Relaxed structures from a DFT study of these cases:
- tricarbonyl(1,3-cyclohexadiene)ruthenium adsorbed on a full inhibitor layer of acetylacetone (enol) (bound by Hacac + NH2* → C5H7O2* + NH3; 3.4 per nm²) on amorphous Si3N4 with 4.3 NH2 and 4.3 NH per nm²
- the reaction Ru(chd)(CO)3 → RuC9H8O3(NH2)* (in which the surface's Si-N bond parts, with what it took from the surface in brackets; Ru(chd)(CO)3 = tricarbonyl(1,3-cyclohexadiene)ruthenium) at a full inhibitor layer of acetylacetone (enol) (bound by Hacac + NH2* → C5H7O2* + NH3; 3.4 per nm²) on amorphous Si3N4 with 4.3 NH2 and 4.3 NH per nm²
- the reaction Ru(chd)(CO)3 → Ru(chd)(CO)2* + CO (Ru(chd)(CO)3 = tricarbonyl(1,3-cyclohexadiene)ruthenium) at a full inhibitor layer of acetylacetone (enol) (bound by Hacac + NH2* → C5H7O2* + NH3; 3.4 per nm²) on amorphous Si3N4 with 4.3 NH2 and 4.3 NH per nm²
- the reaction [C5H7O2]* + Ru(chd)(CO)3 → [C5H7O2]Ru(chd)(CO)2* + CO (Ru(chd)(CO)3 = tricarbonyl(1,3-cyclohexadiene)ruthenium) at a full inhibitor layer of acetylacetone (enol) (bound by Hacac + NH2* → C5H7O2* + NH3; 3.4 per nm²) on amorphous Si3N4 with 4.3 NH2 and 4.3 NH per nm²
- tricarbonyl(1,3-cyclohexadiene)ruthenium adsorbed on a full inhibitor layer of acetylacetone (enol) (bound by Hacac + NH2* → C5H7O2* + NH3; 3.4 per nm²), less one molecule per cell, on amorphous Si3N4 with 4.3 NH2 and 4.3 NH per nm²
- the reaction Ru(chd)(CO)3 → RuC9H8O3(NH2)* (in which the surface's Si-N bond parts, with what it took from the surface in brackets; Ru(chd)(CO)3 = tricarbonyl(1,3-cyclohexadiene)ruthenium) at a full inhibitor layer of acetylacetone (enol) (bound by Hacac + NH2* → C5H7O2* + NH3; 3.4 per nm²), less one molecule per cell, on amorphous Si3N4 with 4.3 NH2 and 4.3 NH per nm²
- the reaction [C5H7O2]* + Ru(chd)(CO)3 → [C5H7O2]Ru(chd)(CO)2* + CO (Ru(chd)(CO)3 = tricarbonyl(1,3-cyclohexadiene)ruthenium) at a full inhibitor layer of acetylacetone (enol) (bound by Hacac + NH2* → C5H7O2* + NH3; 3.4 per nm²), less one molecule per cell, on amorphous Si3N4 with 4.3 NH2 and 4.3 NH per nm²
- the reaction Ru(chd)(CO)3 → Ru(chd)(CO)2* + CO (Ru(chd)(CO)3 = tricarbonyl(1,3-cyclohexadiene)ruthenium) at a full inhibitor layer of acetylacetone (enol) (bound by Hacac + NH2* → C5H7O2* + NH3; 3.4 per nm²), less one molecule per cell, on amorphous Si3N4 with 4.3 NH2 and 4.3 NH per nm²

They can include metastable forms and reference structures, such as a clean host or a free molecule. Learned potentials proposed many of the starting structures, and made any amorphous part.

A slab (C29H56N42O11RuSi31), relaxed in r2SCAN+rVV10 with the first 39 atoms held:
170
Lattice="10.7284 0 0 0.5929 10.8538 0 0 0 30" pbc="T T F"
H 2.188 4.547 6
H 5.754 2.33 6.18
H 10.494 4.261 6.169
H 3.997 7.335 6.398
H 6.981 8.052 6.418
H 3.483 2.948 6.589
H 6.258 10.457 6.727
H 5.228 4.859 6.786
Si 1.007 4.577 6.898
H 1.956 8.568 7.009
H 10.335 1.802 7.178
N 3.734 6.919 7.282
Si 5.192 1.868 7.478
N 3.711 2.662 7.536
N 8.811 6.255 7.483
H 2.967 10.382 7.474
N 5.474 0.144 7.553
H 8.732 0.884 7.606
H 11.187 8.916 7.608
N 0.959 6.191 7.706
Si 7.428 7.49 7.714
N 8.138 0.096 7.828
Si 4.791 5.75 7.882
Si 2.231 7.385 7.867
N 10.335 8.554 8.019
N 1.193 3.546 8.275
Si 10.277 6.88 8.401
N 3.258 10.443 8.433
Si 10.619 2.415 8.501
N 6.178 6.616 8.522
Si 6.697 0.455 8.707
N 6.376 2.136 8.839
Si 2.889 3.427 8.774
Si 9.291 9.658 8.783
Si 8.696 4.95 8.914
N 7.897 8.588 8.904
N 9.094 3.269 8.985
N 3.942 4.813 9.137
N 2.371 7.853 9.543
N 0.547 1.133 9.549
Si 2.267 0.798 9.611
Si 3.49 9.264 9.635
Si 7.495 3.026 9.838
N 9.792 5.968 9.788
N 7.275 4.739 9.897
N 3.073 2.272 10.003
N 4.988 8.639 10.019
Si 6.647 8.92 10.044
Si 6.427 6.2 10.216
N 7.115 10.531 10.348
N 9.659 10.516 10.312
Si 3.93 5.1 10.824
N 3.436 10.571 10.801
Si 10.545 0.253 10.887
Si 1.965 7.077 11.11
N 7.052 7.585 11.091
N 5.014 6.293 11.245
N 2.313 5.345 11.322
N 7.775 2.436 11.45
Si 10.022 5.757 11.451
Si 8.443 10.349 11.513
Si 3.669 2.454 11.617
N 4.658 3.795 11.599
Si 4.706 7.955 11.635
N 0.981 9.68 11.627
N 11.106 7.057 11.742
N 10.509 4.111 11.781
N 3.04 7.991 12.144
N 4.757 1.272 12.202
N 10.507 1.359 12.242
Si 9.434 2.76 12.281
Si 1.414 4.231 12.337
Si 4.398 10.703 12.253
Si 10.653 8.571 12.432
N 8.97 8.866 12.367
Si 6.458 1.727 12.532
H 5.089 4.066 12.473
N 8.726 6.037 12.54
Si 7.93 7.522 12.525
N 2.226 2.712 12.587
N 5.296 9.282 12.601
N 7.429 0.395 12.918
Si 2.158 9.352 12.868
Si 1.281 1.374 13.19
H 8.535 5.301 13.214
N 2.956 10.835 13.298
H 5.313 9.083 13.605
O 6.221 2.853 13.741
H 7.753 10.662 13.699
H 3.662 5.976 13.803
N 9.052 3.19 13.876
O 1.17 4.86 13.886
O 6.992 7.599 13.915
N 0.877 8.782 13.884
H 3.75 4.243 14.2
H 9.74 3.716 14.412
H 6.248 5.223 14.434
H 8.659 2.478 14.476
C 3.446 5.227 14.569
H 1.003 8.086 14.607
O 0.781 1.624 14.756
H 9.537 0.109 14.881
C 1.994 5.191 14.875
C 6.375 3.173 15.02
O 4.393 8.126 15.034
H 9.287 8.608 14.973
O 5.657 0.273 15.064
H 3.459 1.653 15.094
H 9.289 6.85 15.084
C 7.363 7.752 15.194
C 6.634 4.62 15.255
H 7.713 4.784 15.327
H 4.02 5.465 15.458
C 8.821 7.756 15.474
C 1.504 1.22 15.825
C 9.322 0.204 15.947
C 2.836 1.858 15.969
H 2.708 2.941 16.048
O 9.984 4.839 16.012
C 5.906 0.929 16.077
C 6.291 2.318 16.077
C 1.537 5.478 16.126
C 5.01 7.988 16.09
H 9.185 1.268 16.156
H 6.192 4.951 16.193
C 6.45 7.884 16.195
H 9.008 10.512 16.196
H 9.028 7.841 16.538
C 10.916 5.353 16.632
C 1.032 0.321 16.715
H 2.287 5.805 16.833
C 11.051 10.534 16.78
H 3.348 1.501 16.86
H 6.446 2.779 17.044
H 6.866 7.919 17.194
H 3.224 8.251 17.254
C 5.772 0.291 17.444
C 4.244 7.897 17.394
H 5.61 10.363 17.401
H 1.714 0.032 17.504
O 10.866 9.614 17.582
H 4.217 6.851 17.718
H 7.318 10.682 17.719
C 10.694 5.909 18.019
H 10.85 6.993 18.01
H 5.526 1.023 18.215
H 4.735 8.45 18.197
H 9.683 5.683 18.353
O 9.675 2.603 18.492
O 3.402 3.902 18.579
H 0.689 5.491 18.725
C 10.634 2.479 19.106
C 2.639 3.26 19.151
H 3.24 0.097 19.367
H 1.353 10.345 19.467
C 2.626 0.36 20.222
Ru 1.451 2.215 20.217
C 1.255 0.017 20.278
H 4.095 1.591 21.197
C 3.091 1.189 21.3
H 10.197 0.443 21.38
C 0.549 0.552 21.402
C 1.078 3.522 21.548
O 0.866 4.25 22.408
C 2.67 0.863 22.717
C 1.178 0.505 22.778
H 3.28 0.032 23.09
H 1.632 10.354 23.195
H 0.644 1.187 23.443
H 2.889 1.716 23.362

A slab (C29H56N42O11RuSi31), relaxed in r2SCAN+rVV10 with the first 39 atoms held:
170
Lattice="10.7284 0 0 0.5929 10.8538 0 0 0 30" pbc="T T F"
H 2.188 4.547 6
H 5.754 2.33 6.18
H 10.494 4.261 6.169
H 3.997 7.335 6.398
H 6.981 8.052 6.418
H 3.483 2.948 6.589
H 6.258 10.457 6.727
H 5.228 4.859 6.786
Si 1.007 4.577 6.898
H 1.956 8.568 7.009
H 10.335 1.802 7.178
N 3.734 6.919 7.282
Si 5.192 1.868 7.478
N 3.711 2.662 7.536
N 8.811 6.255 7.483
H 2.967 10.382 7.474
N 5.474 0.144 7.553
H 8.732 0.884 7.606
H 11.187 8.916 7.608
N 0.959 6.191 7.706
Si 7.428 7.49 7.714
N 8.138 0.096 7.828
Si 4.791 5.75 7.882
Si 2.231 7.385 7.867
N 10.335 8.554 8.019
N 1.193 3.546 8.275
Si 10.277 6.88 8.401
N 3.258 10.443 8.433
Si 10.619 2.415 8.501
N 6.178 6.616 8.522
Si 6.697 0.455 8.707
N 6.376 2.136 8.839
Si 2.889 3.427 8.774
Si 9.291 9.658 8.783
Si 8.696 4.95 8.914
N 7.897 8.588 8.904
N 9.094 3.269 8.985
N 3.942 4.813 9.137
N 2.371 7.853 9.543
Si 2.266 0.798 9.613
N 0.545 1.134 9.55
Si 3.489 9.264 9.636
Si 7.496 3.026 9.837
N 9.793 5.967 9.786
N 7.275 4.738 9.897
N 3.069 2.274 10.005
N 4.987 8.639 10.018
Si 6.646 8.92 10.043
Si 6.427 6.2 10.215
N 7.116 10.531 10.347
N 9.661 10.513 10.312
Si 3.93 5.099 10.824
N 3.433 10.571 10.804
Si 10.544 0.255 10.89
Si 1.966 7.077 11.11
N 7.05 7.586 11.09
N 5.014 6.292 11.244
N 2.314 5.344 11.324
N 7.775 2.432 11.447
Si 10.025 5.755 11.449
Si 8.444 10.344 11.511
Si 3.666 2.453 11.619
N 4.656 3.794 11.6
Si 4.708 7.956 11.634
N 0.981 9.681 11.631
N 11.107 7.056 11.74
N 10.513 4.109 11.777
N 3.041 7.991 12.143
N 4.755 1.271 12.197
N 10.505 1.361 12.245
Si 9.433 2.763 12.278
Si 1.415 4.229 12.338
Si 4.397 10.702 12.257
Si 10.655 8.568 12.432
N 8.972 8.862 12.366
Si 6.455 1.719 12.523
H 5.092 4.065 12.47
N 8.727 6.033 12.534
Si 7.93 7.518 12.522
N 2.226 2.71 12.597
N 5.295 9.281 12.602
N 7.426 0.39 12.914
Si 2.16 9.351 12.871
Si 1.278 1.371 13.202
H 8.53 5.289 13.199
N 2.956 10.836 13.307
H 5.315 9.083 13.606
O 6.242 2.859 13.723
H 3.653 5.995 13.747
H 7.747 10.655 13.692
N 9.046 3.223 13.867
O 1.166 4.858 13.89
O 6.991 7.594 13.91
N 0.88 8.774 13.883
H 3.747 4.276 14.201
H 9.761 3.703 14.412
H 6.236 5.225 14.426
H 8.604 2.534 14.459
C 3.444 5.272 14.539
H 1.006 8.08 14.609
O 0.752 1.615 14.757
H 10.11 10.806 14.762
C 1.995 5.237 14.857
O 5.595 0.28 15
C 6.319 3.174 15.008
H 9.315 8.53 14.967
H 9.276 6.772 15.066
O 4.409 8.157 15.058
H 3.388 1.748 15.234
C 7.372 7.721 15.189
C 6.599 4.615 15.253
H 7.681 4.758 15.33
H 4.023 5.543 15.415
C 8.829 7.687 15.463
C 9.278 0.159 15.807
C 1.423 1.243 15.872
H 9.193 1.243 15.901
C 5.794 0.925 16.032
C 2.719 1.937 16.078
C 6.162 2.318 16.058
H 2.543 3.015 16.131
O 10.036 4.792 16.086
C 1.547 5.569 16.1
C 5.031 7.99 16.107
H 8.932 10.531 16.073
H 6.158 4.952 16.188
C 6.469 7.857 16.197
H 9.04 7.765 16.525
C 10.944 5.412 16.644
C 0.926 0.334 16.739
C 10.963 10.502 16.707
H 2.297 5.957 16.776
H 3.204 1.614 16.998
H 6.248 2.782 17.032
H 6.891 7.853 17.195
H 3.257 8.236 17.293
C 5.616 0.253 17.376
C 4.282 7.889 17.417
H 5.274 10.547 17.364
O 10.759 9.551 17.461
H 7.014 10.38 17.518
H 1.556 0.064 17.58
H 4.278 6.844 17.745
H 8.057 1.507 17.893
H 10.866 7.133 17.923
H 9.654 3.405 17.982
C 10.724 6.049 17.995
H 5.622 0.956 18.21
H 4.781 8.448 18.212
H 9.721 5.831 18.358
O 6.314 4.961 18.704
H 0.733 5.685 18.715
C 8.684 1.667 18.76
C 9.631 2.734 18.835
H 0.93 2.073 18.855
C 6.946 4.213 19.31
C 0.219 2.531 19.552
H 0.635 3.505 19.821
C 8.499 0.924 19.948
H 7.729 0.165 20.028
Ru 8.017 3.032 20.351
H 0.582 0.711 20.687
C 10.77 1.658 20.802
C 9.309 1.346 21.049
C 8.991 4.351 21.326
C 6.591 2.679 21.578
H 0.464 2.149 21.681
O 9.646 5.107 21.884
H 9.082 0.902 22.014
O 5.749 2.45 22.321

A slab (C29H56N42O11RuSi31), relaxed in r2SCAN+rVV10 with the first 39 atoms held:
170
Lattice="10.7284 0 0 0.5929 10.8538 0 0 0 30" pbc="T T F"
H 2.188 4.547 6
H 5.754 2.33 6.18
H 10.494 4.261 6.169
H 3.997 7.335 6.398
H 6.981 8.052 6.418
H 3.483 2.948 6.589
H 6.258 10.457 6.727
H 5.228 4.859 6.786
Si 1.007 4.577 6.898
H 1.956 8.568 7.009
H 10.335 1.802 7.178
N 3.734 6.919 7.282
Si 5.192 1.868 7.478
N 3.711 2.662 7.536
N 8.811 6.255 7.483
H 2.967 10.382 7.474
N 5.474 0.144 7.553
H 8.732 0.884 7.606
H 11.187 8.916 7.608
N 0.959 6.191 7.706
Si 7.428 7.49 7.714
N 8.138 0.096 7.828
Si 4.791 5.75 7.882
Si 2.231 7.385 7.867
N 10.335 8.554 8.019
N 1.193 3.546 8.275
Si 10.277 6.88 8.401
N 3.258 10.443 8.433
Si 10.619 2.415 8.501
N 6.178 6.616 8.522
Si 6.697 0.455 8.707
N 6.376 2.136 8.839
Si 2.889 3.427 8.774
Si 9.291 9.658 8.783
Si 8.696 4.95 8.914
N 7.897 8.588 8.904
N 9.094 3.269 8.985
N 3.942 4.813 9.137
N 2.371 7.853 9.543
N 0.545 1.134 9.55
Si 2.266 0.798 9.612
Si 3.489 9.264 9.636
Si 7.496 3.026 9.838
N 9.793 5.967 9.786
N 7.275 4.739 9.897
N 3.07 2.274 10.005
N 4.987 8.639 10.019
Si 6.646 8.92 10.043
Si 6.426 6.2 10.215
N 7.116 10.531 10.347
N 9.661 10.514 10.312
Si 3.93 5.099 10.824
N 3.433 10.571 10.803
Si 10.545 0.254 10.89
Si 1.966 7.077 11.11
N 7.05 7.585 11.09
N 5.014 6.292 11.244
N 2.313 5.344 11.324
N 7.776 2.433 11.448
Si 10.025 5.755 11.45
Si 8.444 10.344 11.511
Si 3.666 2.453 11.619
N 4.656 3.795 11.6
Si 4.707 7.956 11.634
N 0.981 9.681 11.63
N 11.107 7.056 11.741
N 10.513 4.11 11.778
N 3.041 7.991 12.144
N 4.756 1.271 12.197
N 10.506 1.36 12.245
Si 9.434 2.762 12.279
Si 1.416 4.229 12.338
Si 4.397 10.702 12.257
Si 10.654 8.569 12.433
N 8.971 8.862 12.366
Si 6.455 1.72 12.524
H 5.092 4.066 12.471
N 8.726 6.033 12.535
Si 7.929 7.518 12.522
N 2.226 2.71 12.596
N 5.295 9.281 12.602
N 7.427 0.391 12.914
Si 2.159 9.351 12.871
Si 1.279 1.371 13.201
H 8.53 5.29 13.201
N 2.956 10.836 13.306
H 5.315 9.083 13.606
O 6.241 2.858 13.726
H 7.748 10.655 13.692
H 3.662 5.984 13.754
N 9.049 3.216 13.869
O 1.169 4.859 13.89
O 6.989 7.593 13.908
N 0.879 8.777 13.884
H 3.748 4.263 14.202
H 9.761 3.703 14.411
H 6.229 5.222 14.44
H 8.619 2.52 14.462
C 3.448 5.259 14.544
H 1.003 8.085 14.611
H 9.508 0.003 14.774
O 0.755 1.615 14.757
C 1.999 5.231 14.859
O 5.599 0.277 15
C 6.329 3.169 15.012
H 9.305 8.551 14.967
H 9.281 6.792 15.06
O 4.404 8.15 15.056
H 3.394 1.746 15.223
C 7.369 7.724 15.188
C 6.608 4.61 15.259
H 7.692 4.757 15.317
H 4.028 5.523 15.421
C 8.827 7.702 15.46
C 9.276 0.175 15.826
C 1.432 1.235 15.867
C 5.802 0.92 16.032
H 9.185 1.254 15.957
C 2.729 1.926 16.072
C 6.18 2.31 16.06
H 2.553 3.004 16.137
O 10.033 4.807 16.075
C 1.551 5.562 16.102
C 5.027 7.98 16.105
H 8.934 10.534 16.085
H 6.182 4.942 16.202
C 6.466 7.855 16.195
H 9.037 7.778 16.523
C 10.944 5.42 16.639
C 0.937 0.322 16.73
C 10.969 10.499 16.706
H 2.301 5.944 16.781
H 3.218 1.594 16.986
H 6.274 2.771 17.035
H 6.888 7.854 17.193
H 3.247 8.198 17.288
H 5.288 10.521 17.35
C 5.617 0.248 17.376
C 4.278 7.873 17.415
O 10.765 9.545 17.455
H 7.029 10.394 17.535
H 1.571 0.043 17.564
H 4.296 6.83 17.752
H 9.631 3.364 17.914
H 10.842 7.152 17.898
H 8.046 1.448 18.002
C 10.717 6.067 17.983
H 5.593 0.953 18.207
H 4.764 8.448 18.206
H 9.719 5.836 18.351
O 6.277 4.91 18.72
H 0.734 5.726 18.706
C 8.71 1.662 18.829
H 0.955 2.089 18.76
C 9.652 2.737 18.8
C 6.957 4.21 19.331
C 0.274 2.579 19.464
H 0.693 3.568 19.662
C 8.585 0.986 20.065
H 7.829 0.227 20.221
Ru 8.111 3.11 20.375
H 0.701 0.822 20.675
C 0.162 1.773 20.766
C 9.444 1.473 21.101
C 9.122 4.497 21.208
H 0.624 2.311 21.596
C 6.764 2.827 21.706
O 9.798 5.294 21.679
H 9.267 1.083 22.099
O 5.982 2.635 22.522

A slab (C20H48N42O8Si31), relaxed in r2SCAN+rVV10 with the first 39 atoms held:
149
Lattice="10.7284 0 0 0.5929 10.8538 0 0 0 27.5" pbc="T T F"
H 2.188 4.547 6
H 5.754 2.33 6.18
H 10.494 4.261 6.169
H 3.997 7.335 6.398
H 6.981 8.052 6.417
H 3.483 2.948 6.589
H 6.258 10.457 6.727
H 5.228 4.859 6.786
Si 1.007 4.577 6.898
H 1.956 8.568 7.009
H 10.335 1.802 7.178
N 3.734 6.919 7.282
Si 5.192 1.868 7.478
N 3.711 2.662 7.536
N 8.811 6.255 7.483
H 2.967 10.382 7.474
N 5.474 0.144 7.553
H 8.732 0.884 7.605
H 11.187 8.916 7.608
N 0.959 6.191 7.706
Si 7.428 7.49 7.714
N 8.138 0.096 7.828
Si 4.791 5.75 7.882
Si 2.231 7.385 7.867
N 10.335 8.554 8.019
N 1.193 3.546 8.275
Si 10.277 6.88 8.401
N 3.258 10.443 8.433
Si 10.619 2.415 8.501
N 6.178 6.616 8.522
Si 6.697 0.455 8.707
N 6.376 2.136 8.839
Si 2.889 3.427 8.774
Si 9.291 9.658 8.783
Si 8.696 4.95 8.914
N 7.897 8.588 8.904
N 9.094 3.269 8.985
N 3.942 4.813 9.137
N 2.371 7.853 9.543
Si 2.265 0.799 9.611
N 0.545 1.132 9.55
Si 3.489 9.264 9.635
Si 7.496 3.026 9.838
N 9.793 5.967 9.787
N 7.275 4.739 9.896
N 3.071 2.273 10.003
N 4.988 8.639 10.015
Si 6.646 8.921 10.043
Si 6.427 6.2 10.215
N 7.115 10.532 10.348
N 9.661 10.513 10.315
Si 3.931 5.1 10.824
N 3.431 10.571 10.801
Si 10.547 0.252 10.893
Si 1.964 7.078 11.111
N 7.054 7.585 11.088
N 5.016 6.292 11.245
N 2.313 5.344 11.324
N 7.777 2.435 11.448
Si 10.023 5.755 11.451
Si 8.443 10.347 11.514
Si 3.667 2.453 11.618
N 4.658 3.794 11.597
Si 4.706 7.955 11.63
N 0.983 9.677 11.63
N 11.105 7.056 11.744
N 10.51 4.11 11.782
N 3.042 7.991 12.143
N 4.758 1.271 12.197
N 10.511 1.357 12.25
Si 9.437 2.758 12.284
Si 1.415 4.229 12.339
Si 4.399 10.702 12.251
Si 10.653 8.57 12.437
N 8.97 8.865 12.373
Si 6.456 1.726 12.526
H 5.087 4.064 12.472
N 8.724 6.034 12.538
Si 7.928 7.52 12.523
N 2.229 2.712 12.592
N 5.302 9.284 12.591
N 7.425 0.394 12.918
Si 2.16 9.351 12.874
Si 1.286 1.371 13.204
H 8.533 5.295 13.209
N 2.962 10.834 13.301
H 5.318 9.082 13.593
O 6.213 2.85 13.735
H 7.753 10.66 13.701
H 3.635 6.018 13.774
N 9.051 3.189 13.878
O 1.165 4.853 13.891
O 6.979 7.595 13.904
N 0.878 8.783 13.886
H 3.758 4.291 14.193
H 9.749 3.697 14.421
H 6.227 5.225 14.4
H 8.649 2.477 14.472
C 3.438 5.274 14.551
H 0.994 8.109 14.632
O 0.794 1.618 14.769
H 9.525 0.102 14.86
C 1.99 5.214 14.869
C 6.371 3.183 15.009
O 4.378 8.166 14.993
H 9.287 8.506 15.003
O 5.686 0.266 15.112
H 3.467 1.694 15.143
H 9.235 6.748 15.104
C 6.617 4.635 15.228
C 7.334 7.709 15.191
H 7.696 4.805 15.3
H 4.016 5.535 15.432
C 8.787 7.666 15.492
C 9.34 0.154 15.935
C 1.51 1.226 15.852
C 2.83 1.892 16.011
C 6.014 0.927 16.098
C 6.323 2.336 16.072
H 2.682 2.973 16.083
O 10.013 4.765 16.058
C 1.537 5.506 16.12
C 4.978 8.037 16.06
H 9.205 1.21 16.185
H 6.171 4.974 16.161
C 6.409 7.851 16.179
H 9.037 10.443 16.183
C 10.929 5.338 16.649
H 8.984 7.743 16.558
C 1.045 0.307 16.724
C 11.098 10.442 16.703
H 2.283 5.877 16.812
H 3.342 1.542 16.905
H 6.505 2.805 17.033
H 6.813 7.849 17.185
H 3.163 8.322 17.172
C 4.207 8.075 17.36
O 10.968 9.414 17.366
H 6.584 10.071 17.388
H 1.71 0.017 17.53
C 6.065 0.297 17.472
H 4.274 7.101 17.858
H 6.986 0.57 17.992
C 10.708 5.909 18.029
H 10.889 6.989 18.017
H 5.234 0.674 18.076
H 4.642 8.802 18.051
H 9.691 5.704 18.358
H 0.69 5.474 18.738

A slab (C29H56N42O11RuSi31), relaxed in r2SCAN+rVV10 with the first 39 atoms held:
170
Lattice="10.7284 0 0 0.5929 10.8538 0 0 0 30" pbc="T T F"
H 2.188 4.547 6
H 5.754 2.33 6.18
H 10.494 4.261 6.169
H 3.997 7.335 6.398
H 6.981 8.052 6.418
H 3.483 2.948 6.589
H 6.258 10.457 6.727
H 5.228 4.859 6.786
Si 1.007 4.577 6.898
H 1.956 8.568 7.009
H 10.335 1.802 7.178
N 3.734 6.919 7.282
Si 5.192 1.868 7.478
N 3.711 2.662 7.536
N 8.811 6.255 7.483
H 2.967 10.382 7.474
N 5.474 0.144 7.553
H 8.732 0.884 7.606
H 11.187 8.916 7.608
N 0.959 6.191 7.706
Si 7.428 7.49 7.714
N 8.138 0.096 7.828
Si 4.791 5.75 7.882
Si 2.231 7.385 7.867
N 10.335 8.554 8.019
N 1.193 3.546 8.275
Si 10.277 6.88 8.401
N 3.258 10.443 8.433
Si 10.619 2.415 8.501
N 6.178 6.616 8.522
Si 6.697 0.455 8.707
N 6.376 2.136 8.839
Si 2.889 3.427 8.774
Si 9.291 9.658 8.783
Si 8.696 4.95 8.914
N 7.897 8.588 8.904
N 9.094 3.269 8.985
N 3.942 4.813 9.137
N 2.371 7.853 9.543
N 0.545 1.131 9.547
Si 2.265 0.797 9.613
Si 3.489 9.264 9.637
Si 7.495 3.025 9.838
N 9.793 5.968 9.784
N 7.276 4.739 9.898
N 3.066 2.274 10.006
N 4.988 8.641 10.019
Si 6.647 8.921 10.043
Si 6.428 6.201 10.216
N 7.116 10.532 10.347
N 9.66 10.512 10.313
Si 3.933 5.098 10.824
N 3.431 10.571 10.807
Si 10.541 0.257 10.888
Si 1.97 7.073 11.108
N 7.048 7.588 11.094
N 5.016 6.291 11.244
N 2.317 5.342 11.324
N 7.774 2.429 11.447
Si 10.028 5.754 11.446
Si 8.442 10.347 11.514
Si 3.669 2.451 11.618
N 4.659 3.792 11.596
Si 4.712 7.955 11.634
N 0.979 9.687 11.637
N 11.11 7.056 11.734
N 10.518 4.108 11.767
N 3.044 7.989 12.141
N 4.756 1.269 12.195
N 10.504 1.363 12.239
Si 9.43 2.767 12.274
Si 1.416 4.228 12.336
Si 4.399 10.701 12.261
Si 10.656 8.566 12.429
N 8.974 8.864 12.368
Si 6.451 1.725 12.532
H 5.11 4.058 12.46
N 8.733 6.034 12.532
Si 7.936 7.518 12.522
N 2.23 2.708 12.6
N 5.294 9.28 12.606
N 7.417 0.39 12.917
Si 2.162 9.347 12.866
Si 1.282 1.368 13.19
H 8.53 5.279 13.185
N 2.954 10.832 13.314
H 5.319 9.081 13.61
O 6.236 2.872 13.721
H 7.733 10.652 13.692
N 9.04 3.271 13.845
H 3.617 6.063 13.811
O 1.165 4.849 13.888
O 7.007 7.598 13.917
N 0.891 8.748 13.883
H 3.772 4.32 14.113
H 9.755 3.748 14.393
H 8.519 2.672 14.467
H 6.206 5.243 14.459
C 3.441 5.27 14.543
H 1.039 8.001 14.551
O 0.675 1.621 14.708
H 9.054 0.842 14.904
C 1.998 5.176 14.876
O 5.561 0.292 15.014
C 6.314 3.185 15.015
H 9.342 8.504 14.998
H 9.29 6.743 15.052
O 4.429 8.146 15.07
C 7.391 7.704 15.197
C 6.604 4.624 15.263
H 7.687 4.774 15.305
H 4.027 5.481 15.43
H 10.57 10.333 15.433
H 2.933 2.774 15.494
C 8.85 7.651 15.469
C 9.223 0.198 15.766
H 3.131 1.054 15.764
C 5.778 0.939 16.042
C 1.144 1.694 15.953
O 10.008 4.763 16.044
H 8.889 10.543 16.027
C 2.597 1.944 16.115
C 6.161 2.331 16.06
C 1.555 5.42 16.138
C 5.051 7.94 16.112
H 6.202 4.946 16.221
C 6.49 7.826 16.206
H 9.05 7.681 16.538
C 10.938 5.281 16.66
H 2.311 5.74 16.844
C 9.702 0.968 16.954
C 0.295 1.525 17.003
H 6.29 2.781 17.037
H 2.856 2.137 17.155
H 6.908 7.805 17.205
H 3.251 8.022 17.276
H 5.757 10.192 17.323
C 5.637 0.311 17.404
C 4.301 7.773 17.415
H 6.637 0.21 17.839
H 4.392 6.737 17.76
O 8.939 0.999 17.944
H 0.66 1.776 17.989
H 5.068 0.958 18.075
C 10.735 5.81 18.057
H 0.396 6.829 18.144
H 4.732 8.391 18.206
H 9.682 5.78 18.323
O 7.515 4.527 18.796
H 0.571 5.199 18.767
C 2.22 10.193 19.13
C 8.067 3.577 19.164
O 2.456 0.04 19.434
Ru 8.908 2.052 19.86
H 8.053 10.408 20.045
C 10.61 2.777 20.095
O 0.899 3.235 20.416
H 10.483 10.229 20.516
C 7.948 0.254 20.716
H 6.235 1.592 20.94
C 9.345 0.178 21.003
C 7.28 1.409 21.164
C 8.152 2.357 21.832
H 7.714 3.323 22.066
H 0.186 0.742 22.345
C 9.837 0.572 22.383
C 9.109 1.831 22.885
H 9.829 2.614 23.132
H 10.273 10.591 23.078
H 8.556 1.616 23.808
